Relaxed structures from a DFT study of CCCCC adsorbed on Si-terminated TaSi2(10-12)

They can include metastable forms and reference structures, such as a clean host or a free molecule. Learned potentials proposed many of the starting structures, and made any amorphous part.

A slab (C5Si60Ta27), relaxed in rev-vdW-DF2 with the first 45 atoms held:
92
Lattice="14.3049 0 0 -4.6427 10.6756 0 0 0 22.5" pbc="T T F"
Si 10.787 1.638 6
Si 6.519 2.264 6.038
Si -0.298 5.197 6
Si 9.74 5.822 6.038
Si 2.923 8.755 6
Si -1.344 9.381 6.038
Si 13.721 0.529 6.488
Si 2.636 4.087 6.488
Si 5.857 7.646 6.488
Ta 8.317 0.564 6.88
Si 4.068 1.101 6.86
Ta 11.538 4.123 6.88
Si 7.289 4.66 6.86
Ta 0.454 7.681 6.88
Si 10.509 8.218 6.86
Ta 0.257 3.004 7.31
Ta 3.478 6.563 7.31
Ta 6.698 10.121 7.31
Ta 1.67 0.107 7.74
Ta 4.891 3.665 7.74
Ta 8.112 7.224 7.74
Si 9.069 3.049 7.759
Si -2.015 6.607 7.759
Si 1.205 10.166 7.759
Si 12.182 1.921 8.132
Si 1.098 5.48 8.132
Si 4.319 9.038 8.132
Si 6.761 2.045 8.581
Si 2.493 2.671 8.62
Si 9.981 5.604 8.581
Si 5.714 6.229 8.62
Si -1.103 9.162 8.581
Si 8.935 9.788 8.62
Si 9.695 0.936 9.069
Si -1.389 4.494 9.069
Si 1.831 8.053 9.069
Si 0.042 1.508 9.442
Si 3.263 5.067 9.442
Si 6.483 8.625 9.442
Ta 4.291 0.971 9.461
Ta 7.512 4.53 9.461
Ta 10.733 8.088 9.461
Ta 10.536 3.411 9.891
Ta -0.548 6.97 9.891
Ta 2.672 10.528 9.891
Ta 11.934 0.513 10.287
Si 5.055 3.452 10.329
Ta 0.865 4.062 10.321
Si 8.279 7.005 10.324
Ta 4.089 7.638 10.31
Si -2.848 10.563 10.269
Si 8.173 2.327 10.691
Si 11.387 5.875 10.694
Si 0.346 9.41 10.687
Si 2.751 2.491 11.162
Si 12.774 3.063 11.199
Si 1.701 6.631 11.184
Si 4.909 10.19 11.159
Si 5.933 6.021 11.263
Si 9.116 9.598 11.303
Si 5.659 1.387 11.713
Si 8.864 4.928 11.735
Si -2.239 8.47 11.668
Ta 0.277 1.362 11.993
Ta 3.498 4.955 12.045
Ta 6.721 8.531 12.038
Si 10.364 1.925 12.16
Si -0.735 5.514 12.2
Si 2.495 9.097 12.203
Ta 3.334 0.231 12.255
Ta 6.551 3.793 12.422
Ta 9.767 7.354 12.424
Ta 7.915 0.95 12.848
Ta 11.154 4.462 12.835
Si 4.329 7.47 12.935
Ta -0.002 8.097 12.902
Si 12.143 0.385 12.956
Si 1.176 4.23 13.017
Si 7.352 6.231 13.274
Si 3.988 2.629 13.373
Si 8.898 3.318 13.641
Si 1.969 6.58 13.639
Si -2.241 6.86 13.644
Si -3.424 9.87 13.561
Si 5.063 9.949 13.58
Si 12.889 2.67 13.721
Si 1.109 10.614 13.776
C 0.501 2.697 13.887
C 1.345 1.596 13.973
C 2.74 1.316 14.247
C -0.521 9.829 14.151
C -1.73 10.541 14.394

A slab (C5Si60Ta27), relaxed in rev-vdW-DF2 with the first 45 atoms held:
92
Lattice="14.3049 0 0 -4.6427 10.6756 0 0 0 22.5" pbc="T T F"
Si 10.787 1.638 6
Si 6.519 2.264 6.038
Si -0.298 5.197 6
Si 9.74 5.822 6.038
Si 2.923 8.755 6
Si -1.344 9.381 6.038
Si 13.721 0.529 6.488
Si 2.636 4.087 6.488
Si 5.857 7.646 6.488
Ta 8.317 0.564 6.88
Si 4.068 1.101 6.86
Ta 11.538 4.123 6.88
Si 7.289 4.66 6.86
Ta 0.454 7.681 6.88
Si 10.509 8.218 6.86
Ta 0.257 3.004 7.31
Ta 3.478 6.563 7.31
Ta 6.698 10.121 7.31
Ta 1.67 0.107 7.74
Ta 4.891 3.665 7.74
Ta 8.112 7.224 7.74
Si 9.069 3.049 7.759
Si -2.015 6.607 7.759
Si 1.205 10.166 7.759
Si 12.182 1.921 8.132
Si 1.098 5.48 8.132
Si 4.319 9.038 8.132
Si 6.761 2.045 8.581
Si 2.493 2.671 8.62
Si 9.981 5.604 8.581
Si 5.714 6.229 8.62
Si -1.103 9.162 8.581
Si 8.935 9.788 8.62
Si 9.695 0.936 9.069
Si -1.389 4.494 9.069
Si 1.831 8.053 9.069
Si 0.042 1.508 9.442
Si 3.263 5.067 9.442
Si 6.483 8.625 9.442
Ta 4.291 0.971 9.461
Ta 7.512 4.53 9.461
Ta 10.733 8.088 9.461
Ta 10.536 3.411 9.891
Ta -0.548 6.97 9.891
Ta 2.672 10.528 9.891
Ta 11.94 0.526 10.304
Si 5.037 3.455 10.3
Ta 0.857 4.07 10.318
Si 8.276 7.013 10.31
Ta 4.103 7.635 10.321
Si -2.829 10.555 10.292
Si 8.184 2.31 10.692
Si 11.401 5.863 10.682
Si 0.318 9.429 10.677
Si 2.689 2.445 11.231
Si 12.768 3.084 11.183
Si 1.697 6.617 11.2
Si 4.903 10.215 11.173
Si 5.997 6.039 11.254
Si 9.117 9.575 11.251
Si 5.666 1.319 11.669
Si 8.872 4.893 11.67
Si -2.192 8.454 11.711
Ta 0.281 1.4 12.017
Ta 3.581 4.978 12.016
Ta 6.68 8.539 12.043
Si 10.381 1.935 12.192
Si -0.718 5.497 12.23
Si 2.493 9.125 12.166
Ta 3.312 0.166 12.344
Ta 9.816 7.35 12.34
Ta 6.459 3.758 12.46
Ta 11.097 4.478 12.844
Ta 0.075 8.034 12.822
Si 12.228 0.303 12.932
Ta 7.897 0.986 12.862
Si 0.84 3.817 13.027
Si 4.203 7.57 12.97
Si -3.724 9.762 13.222
Si 4.036 2.397 13.316
Si 7.617 6.501 13.31
Si 12.783 2.694 13.612
Si -2.205 6.875 13.646
Si 4.971 9.924 13.605
Si 0.984 10.453 13.652
Si 8.732 3.478 13.786
Si 1.998 6.551 13.769
C 2.25 4.683 13.935
C 3.489 3.999 14.116
C 4.785 4.617 14.064
C 7.33 4.924 14.279
C 6.017 4.727 14.504

A slab (C5Si60Ta27), relaxed in rev-vdW-DF2 with the first 45 atoms held:
92
Lattice="14.3049 0 0 -4.6427 10.6756 0 0 0 22.5" pbc="T T F"
Si 10.787 1.638 6
Si 6.519 2.264 6.038
Si -0.298 5.197 6
Si 9.74 5.822 6.038
Si 2.923 8.755 6
Si -1.344 9.381 6.038
Si 13.721 0.529 6.488
Si 2.636 4.087 6.488
Si 5.857 7.646 6.488
Ta 8.317 0.564 6.88
Si 4.068 1.101 6.86
Ta 11.538 4.123 6.88
Si 7.289 4.66 6.86
Ta 0.454 7.681 6.88
Si 10.509 8.218 6.86
Ta 0.257 3.004 7.31
Ta 3.478 6.563 7.31
Ta 6.698 10.121 7.31
Ta 1.67 0.107 7.74
Ta 4.891 3.665 7.74
Ta 8.112 7.224 7.74
Si 9.069 3.049 7.759
Si -2.015 6.607 7.759
Si 1.205 10.166 7.759
Si 12.182 1.921 8.132
Si 1.098 5.48 8.132
Si 4.319 9.038 8.132
Si 6.761 2.045 8.581
Si 2.493 2.671 8.62
Si 9.981 5.604 8.581
Si 5.714 6.229 8.62
Si -1.103 9.162 8.581
Si 8.935 9.788 8.62
Si 9.695 0.936 9.069
Si -1.389 4.494 9.069
Si 1.831 8.053 9.069
Si 0.042 1.508 9.442
Si 3.263 5.067 9.442
Si 6.483 8.625 9.442
Ta 4.291 0.971 9.461
Ta 7.512 4.53 9.461
Ta 10.733 8.088 9.461
Ta 10.536 3.411 9.891
Ta -0.548 6.97 9.891
Ta 2.672 10.528 9.891
Ta 11.949 0.506 10.303
Si 5.055 3.438 10.34
Ta 0.851 4.071 10.348
Si 8.284 7.018 10.324
Ta 4.078 7.621 10.331
Si -2.823 10.565 10.304
Si 8.206 2.285 10.685
Si 11.411 5.887 10.697
Si 0.298 9.451 10.678
Si 5.97 6.021 11.065
Si 2.706 2.443 11.224
Si 12.781 3.059 11.171
Si 4.914 10.175 11.185
Si 1.663 6.66 11.263
Si 9.114 9.547 11.265
Si 8.945 4.865 11.598
Si 5.676 1.37 11.681
Si -2.217 8.489 11.705
Ta 0.26 1.376 12.011
Ta 3.535 4.971 11.959
Si -0.73 5.49 12.127
Ta 6.662 8.39 12.079
Si 10.397 1.932 12.189
Si 2.429 9.117 12.239
Ta 3.321 0.236 12.369
Ta 9.83 7.335 12.366
Ta 6.441 3.901 12.516
Ta 11.15 4.437 12.84
Ta 0.008 8.069 12.826
Si 12.193 0.269 12.927
Ta 7.909 0.977 12.869
C 6.416 6.238 13.008
Si 1.019 3.662 13.126
Si 4.253 7.806 13.057
Si -3.725 9.76 13.23
Si 4.107 2.655 13.401
C 5.298 5.461 13.531
Si 12.805 2.657 13.597
Si -2.196 6.861 13.626
Si 5.18 10.095 13.629
Si 8.82 3.389 13.705
Si 8.128 5.922 13.684
Si 0.964 10.502 13.662
C 2.781 3.925 13.858
C 4.099 6.098 13.913
Si 1.2 6.164 13.878
C 2.872 5.348 14.111

A slab (C5Si60Ta27), relaxed in rev-vdW-DF2 with the first 45 atoms held:
92
Lattice="14.3049 0 0 -4.6427 10.6756 0 0 0 22.5" pbc="T T F"
Si 10.787 1.638 6
Si 6.519 2.264 6.038
Si -0.298 5.197 6
Si 9.74 5.822 6.038
Si 2.923 8.755 6
Si -1.344 9.381 6.038
Si 13.721 0.529 6.488
Si 2.636 4.087 6.488
Si 5.857 7.646 6.488
Ta 8.317 0.564 6.88
Si 4.068 1.101 6.86
Ta 11.538 4.123 6.88
Si 7.289 4.66 6.86
Ta 0.454 7.681 6.88
Si 10.509 8.218 6.86
Ta 0.257 3.004 7.31
Ta 3.478 6.563 7.31
Ta 6.698 10.121 7.31
Ta 1.67 0.107 7.74
Ta 4.891 3.665 7.74
Ta 8.112 7.224 7.74
Si 9.069 3.049 7.759
Si -2.015 6.607 7.759
Si 1.205 10.166 7.759
Si 12.182 1.921 8.132
Si 1.098 5.48 8.132
Si 4.319 9.038 8.132
Si 6.761 2.045 8.581
Si 2.493 2.671 8.62
Si 9.981 5.604 8.581
Si 5.714 6.229 8.62
Si -1.103 9.162 8.581
Si 8.935 9.788 8.62
Si 9.695 0.936 9.069
Si -1.389 4.494 9.069
Si 1.831 8.053 9.069
Si 0.042 1.508 9.442
Si 3.263 5.067 9.442
Si 6.483 8.625 9.442
Ta 4.291 0.971 9.461
Ta 7.512 4.53 9.461
Ta 10.733 8.088 9.461
Ta 10.536 3.411 9.891
Ta -0.548 6.97 9.891
Ta 2.672 10.528 9.891
Ta 11.934 0.507 10.314
Si 5.054 3.452 10.324
Ta 0.856 4.078 10.338
Si 8.251 6.997 10.292
Ta 4.085 7.625 10.308
Si -2.809 10.578 10.34
Si 8.19 2.317 10.687
Si 11.382 5.892 10.679
Si 0.324 9.417 10.699
Si 2.731 2.482 11.125
Si 12.762 3.085 11.214
Si 1.702 6.611 11.197
Si 4.911 10.175 11.165
Si 5.902 5.986 11.259
Si 9.124 9.573 11.259
Si 5.691 1.312 11.622
Si 8.878 4.906 11.712
Si -2.192 8.489 11.685
Ta 0.301 1.445 12.007
Ta 6.718 8.489 12.015
Ta 3.492 4.877 12.053
Si -0.776 5.577 12.111
Si 10.386 1.915 12.215
Si 2.525 9.038 12.21
Ta 6.612 3.763 12.368
Ta 9.742 7.316 12.351
Ta 3.234 0.308 12.525
Ta 7.909 0.887 12.825
Ta 11.128 4.482 12.814
Ta 0.042 8.052 12.85
Si 4.34 7.357 12.943
Si 11.96 0.2 13.028
C 3.166 2.808 13.068
Si 7.348 6.187 13.231
Si 0.745 3.921 13.27
Si -3.739 9.535 13.354
Si 8.906 3.301 13.637
Si 1.672 6.193 13.605
Si -2.272 6.907 13.639
Si 4.896 9.736 13.588
Si 4.855 2.421 13.689
C 1.868 2.513 13.695
Si 0.965 10.475 13.678
Si 12.933 2.925 13.79
C 1.634 1.123 13.905
C 13.345 1.086 13.949
C 0.34 0.476 14.078

A slab (C5Si60Ta27), relaxed in rev-vdW-DF2 with the first 45 atoms held:
92
Lattice="14.3049 0 0 -4.6427 10.6756 0 0 0 22.5" pbc="T T F"
Si 10.787 1.638 6
Si 6.519 2.264 6.038
Si -0.298 5.197 6
Si 9.74 5.822 6.038
Si 2.923 8.755 6
Si -1.344 9.381 6.038
Si 13.721 0.529 6.488
Si 2.636 4.087 6.488
Si 5.857 7.646 6.488
Ta 8.317 0.564 6.88
Si 4.068 1.101 6.86
Ta 11.538 4.123 6.88
Si 7.289 4.66 6.86
Ta 0.454 7.681 6.88
Si 10.509 8.218 6.86
Ta 0.257 3.004 7.31
Ta 3.478 6.563 7.31
Ta 6.698 10.121 7.31
Ta 1.67 0.107 7.74
Ta 4.891 3.665 7.74
Ta 8.112 7.224 7.74
Si 9.069 3.049 7.759
Si -2.015 6.607 7.759
Si 1.205 10.166 7.759
Si 12.182 1.921 8.132
Si 1.098 5.48 8.132
Si 4.319 9.038 8.132
Si 6.761 2.045 8.581
Si 2.493 2.671 8.62
Si 9.981 5.604 8.581
Si 5.714 6.229 8.62
Si -1.103 9.162 8.581
Si 8.935 9.788 8.62
Si 9.695 0.936 9.069
Si -1.389 4.494 9.069
Si 1.831 8.053 9.069
Si 0.042 1.508 9.442
Si 3.263 5.067 9.442
Si 6.483 8.625 9.442
Ta 4.291 0.971 9.461
Ta 7.512 4.53 9.461
Ta 10.733 8.088 9.461
Ta 10.536 3.411 9.891
Ta -0.548 6.97 9.891
Ta 2.672 10.528 9.891
Ta 11.947 0.524 10.296
Si 5.055 3.445 10.337
Ta 0.858 4.074 10.329
Si 8.28 7 10.32
Si -2.818 10.567 10.306
Ta 4.078 7.622 10.352
Si 8.178 2.312 10.697
Si 11.405 5.877 10.692
Si 0.321 9.452 10.676
Si 2.718 2.444 11.203
Si 12.775 3.085 11.17
Si 5.995 6.019 11.192
Si 1.686 6.672 11.241
Si 9.135 9.556 11.24
Si 4.892 10.194 11.18
Si 5.668 1.34 11.674
Si 8.853 4.898 11.735
Si -2.224 8.493 11.695
Ta 0.248 1.372 11.989
Ta 3.546 4.974 11.97
Ta 6.708 8.538 12.019
Si 10.392 1.932 12.166
Si -0.635 5.472 12.268
Si 2.542 9.02 12.284
Ta 3.314 0.226 12.379
Ta 9.813 7.337 12.375
Ta 6.484 3.788 12.512
Ta 0.015 8.113 12.822
Si 12.191 0.342 12.929
Ta 7.907 0.935 12.86
Ta 11.133 4.483 12.853
Si 0.98 3.655 13.034
Si 4.479 7.543 13.07
Si -3.719 9.772 13.235
Si 7.591 6.469 13.305
Si 4.021 2.666 13.414
Si 12.852 2.725 13.601
Si 8.908 3.268 13.642
Si -2.21 6.898 13.616
Si 5.137 10.023 13.612
Si 0.994 10.47 13.647
Si 1.489 6.463 13.811
C 2.672 3.929 13.851
C 2.91 5.322 14.134
C 4.246 5.868 14.055
C 5.414 5.068 14.192
C 6.716 5.201 14.249
